Relaxed crystal structures

KCd(CO3)F (P-6m2), relaxed in r2SCAN:
{"group": "P-6m2", "cell": {"a": 5.043, "c": 4.422}, "sites": [["K", "1a", 0, 0, 0], ["Cd", "1d", "1/3", "2/3", 0.5], ["C", "1f", "2/3", "1/3", 0.5], ["O", "3k", 0.8135, 0.1865, 0.5], ["F", "1c", "1/3", "2/3", 0]]}

KCd(CO3)F (P-6), relaxed in r2SCAN:
{"group": "P-6", "cell": {"a": 5.124, "c": 4.451}, "sites": [["K", "1a", 0, 0, 0], ["Cd", "1d", "1/3", "2/3", 0.5], ["C", "1f", "2/3", "1/3", 0.5], ["O", "3k", 0.8694, 0.2552, 0.5], ["F", "1c", "1/3", "2/3", 0]]}

KHCO2 (Imm2), relaxed in r2SCAN:
{"group": "Imm2", "cell": {"a": 3.794, "b": 5.769, "c": 7.047}, "sites": [["K", "2a", 0, 0, 0], ["C", "2a", 0, 0, 0.4457], ["H", "2a", 0, 0, 0.6038], ["O", "4d", 0, 0.1947, 0.3661]]}

KHCO3 (P1), relaxed in r2SCAN:
{"group": "P1", "cell": {"a": 5.156, "b": 4.547, "c": 3.619, "alpha": 79.5, "beta": 83.47, "gamma": 68.57}, "sites": [["K", "1a", 0.655, 0.6875, 0.656], ["C", "1a", 0.0407, -0.0027, 0.1486], ["O", "1a", 0.2709, 0.0861, 1.1037], ["O", "1a", 0.8134, 0.1906, 1.2541], ["O", "1a", 0.0867, 0.7223, 0.0755], ["H", "1a", 0.2142, 0.3124, 1.1334]]}

KHCO3 (P1), relaxed in PBEsol:
{"group": "P1", "cell": {"a": 5.275, "b": 4.453, "c": 3.653, "alpha": 80.19, "beta": 83.09, "gamma": 67.8}, "sites": [["K", "1a", 0.655, 0.6875, 0.656], ["C", "1a", 0.0394, 0.9838, 0.1469], ["O", "1a", 0.2647, 0.0686, 0.1217], ["O", "1a", 0.8101, 0.1852, 0.2432], ["O", "1a", 0.086, 0.7022, 0.0649], ["H", "1a", 0.2042, 0.3107, 0.1364]]}

KNa(OCN)2 (R3m), relaxed in r2SCAN:
{"group": "R3m", "cell": {"a": 3.826, "c": 31.46}, "sites": [["K", "3a", 0, 0, 0], ["Na", "3a", 0, 0, 0.4995], ["O", "3a", 0, 0, 0.2068], ["C", "3a", 0, 0, 0.2455], ["N", "3a", 0, 0, 0.2832], ["O", "3a", 0, 0, 0.7188], ["C", "3a", 0, 0, 0.7575], ["N", "3a", 0, 0, 0.7952]]}

KCN2H (Cm), relaxed in r2SCAN:
{"group": "Cm", "cell": {"a": 6.557, "b": 5.153, "c": 4.956, "beta": 100.2}, "sites": [["K", "2a", 0, 0, 0], ["C", "2a", 0.4955, 0, 0.458], ["N", "2a", 0.4184, 0, 0.2214], ["N", "2a", 0.5944, 0, 0.7031], ["H", "2a", 0.5026, 0, 0.8498]]}

KCO2F (P1), relaxed in r2SCAN:
{"group": "P1", "cell": {"a": 4.921, "b": 4.837, "c": 3.684, "alpha": 78.09, "beta": 77.52, "gamma": 70.63}, "sites": [["K", "1a", 0.665, 0.68, 0.656], ["C", "1a", 0.041, 0.0352, 0.1223], ["F", "1a", 0.3199, 0.0684, 0.1356], ["O", "1a", 0.8343, 0.2337, 0.2447], ["O", "1a", 0.0679, 0.811, -0.0055]]}

KHCO3 (P1), relaxed in r2SCAN:
{"group": "P1", "cell": {"a": 5.552, "b": 4.709, "c": 3.874, "alpha": 59.55, "beta": 68.74, "gamma": 69.66}, "sites": [["K", "1a", 0.557, 0.553, 0.38], ["C", "1a", 0.0251, -0.0427, 0.0049], ["O", "1a", 0.2078, 0.1063, -0.026], ["O", "1a", 0.7888, 0.1088, 0.0341], ["O", "1a", 0.1206, 0.6728, 0.0054], ["H", "1a", 0.1227, 0.3192, -0.0016]]}
